Relaxed crystal structures

Ti2Fe4SnSi (P4/mmm), relaxed in r2SCAN:
{"group": "P4/mmm", "cell": {"a": 4.108, "c": 5.852}, "sites": [["Sn", "1a", 0, 0, 0], ["Si", "1d", 0.5, 0.5, 0.5], ["Ti", "1c", 0.5, 0.5, 0], ["Ti", "1b", 0, 0, 0.5], ["Fe", "4i", 0, 0.5, 0.2643]]}

Hf2Ru4SnSi (P4/mmm), relaxed in r2SCAN:
{"group": "P4/mmm", "cell": {"a": 4.434, "c": 6.296}, "sites": [["Sn", "1a", 0, 0, 0], ["Si", "1d", 0.5, 0.5, 0.5], ["Hf", "1c", 0.5, 0.5, 0], ["Hf", "1b", 0, 0, 0.5], ["Ru", "4i", 0, 0.5, 0.2598]]}

RuIr2Ga4Sn (P-4n2), relaxed in r2SCAN:
{"group": "P-4n2", "cell": {"a": 5.907, "c": 14.713}, "sites": [["Ir", "2a", 0, 0, 0], ["Ir", "2c", 0, 0.5, 0.25], ["Ir", "4h", 0, 0.5, 0.5895], ["Ru", "4e", 0, 0, 0.3435], ["Sn", "4f", 0.3201, 0.1799, 0.25], ["Ga", "8i", 0.1562, 0.2595, 0.4585], ["Ga", "8i", 0.3421, 0.28, 0.6429]]}

RuIr2Ga4Sn (Pnn2), relaxed in r2SCAN:
{"group": "Pnn2", "cell": {"a": 5.968, "b": 5.876, "c": 14.342}, "sites": [["Ir", "2a", 0, 0, 0], ["Ru", "2a", 0, 0, 0.3302], ["Ru", "2a", 0, 0, 0.6481], ["Ir", "2b", 0, 0.5, 0.2434], ["Ir", "2b", 0, 0.5, 0.579], ["Ir", "2b", 0, 0.5, 0.9211], ["Sn", "4c", 0.3556, 0.237, 0.2785], ["Ga", "4c", 0.1556, 0.1789, 0.4878], ["Ga", "4c", 0.3126, 0.3425, 0.6743], ["Ga", "4c", 0.2986, 0.1545, 0.8935], ["Ga", "4c", 0.1656, 0.3289, 0.0797]]}

Ir2SnAs4Te (Pnnm), relaxed in r2SCAN:
{"group": "Pnnm", "cell": {"a": 8.604, "b": 8.752, "c": 9.169}, "sites": [["Ir", "8h", 0.2503, 0.2492, 0.2527], ["Sn", "4g", 0.3244, 0.1606, 0], ["Te", "4g", 0.3429, 0.8488, 0], ["As", "8h", -0.0007, 0.3479, 0.1444], ["As", "8h", 0.1473, -0.0019, 0.3465]]}

Sc2Ru4SnTe (P4/mmm), relaxed in r2SCAN:
{"group": "P4/mmm", "cell": {"a": 4.493, "c": 6.351}, "sites": [["Sn", "1a", 0, 0, 0], ["Te", "1d", 0.5, 0.5, 0.5], ["Sc", "1c", 0.5, 0.5, 0], ["Sc", "1b", 0, 0, 0.5], ["Ru", "4i", 0, 0.5, 0.2537]]}

Hf2Os4SnSi (P4/mmm), relaxed in r2SCAN:
{"group": "P4/mmm", "cell": {"a": 4.462, "c": 6.342}, "sites": [["Sn", "1a", 0, 0, 0], ["Si", "1d", 0.5, 0.5, 0.5], ["Hf", "1c", 0.5, 0.5, 0], ["Hf", "1b", 0, 0, 0.5], ["Os", "4i", 0, 0.5, 0.2601]]}

Ti2Os4SnSi (P4/mmm), relaxed in r2SCAN:
{"group": "P4/mmm", "cell": {"a": 4.336, "c": 6.188}, "sites": [["Sn", "1a", 0, 0, 0], ["Si", "1d", 0.5, 0.5, 0.5], ["Ti", "1c", 0.5, 0.5, 0], ["Ti", "1b", 0, 0, 0.5], ["Os", "4i", 0, 0.5, 0.2622]]}

Ir2SnSb4Te (Pnnm), relaxed in r2SCAN:
{"group": "Pnnm", "cell": {"a": 9.349, "b": 9.33, "c": 9.373}, "sites": [["Ir", "8h", 0.2493, 0.2496, 0.2515], ["Sn", "4g", 0.324, 0.1587, 0], ["Te", "4g", 0.3456, 0.8503, 0], ["Sb", "8h", -0.0013, 0.3397, 0.1536], ["Sb", "8h", 0.1533, -0.0012, 0.34]]}
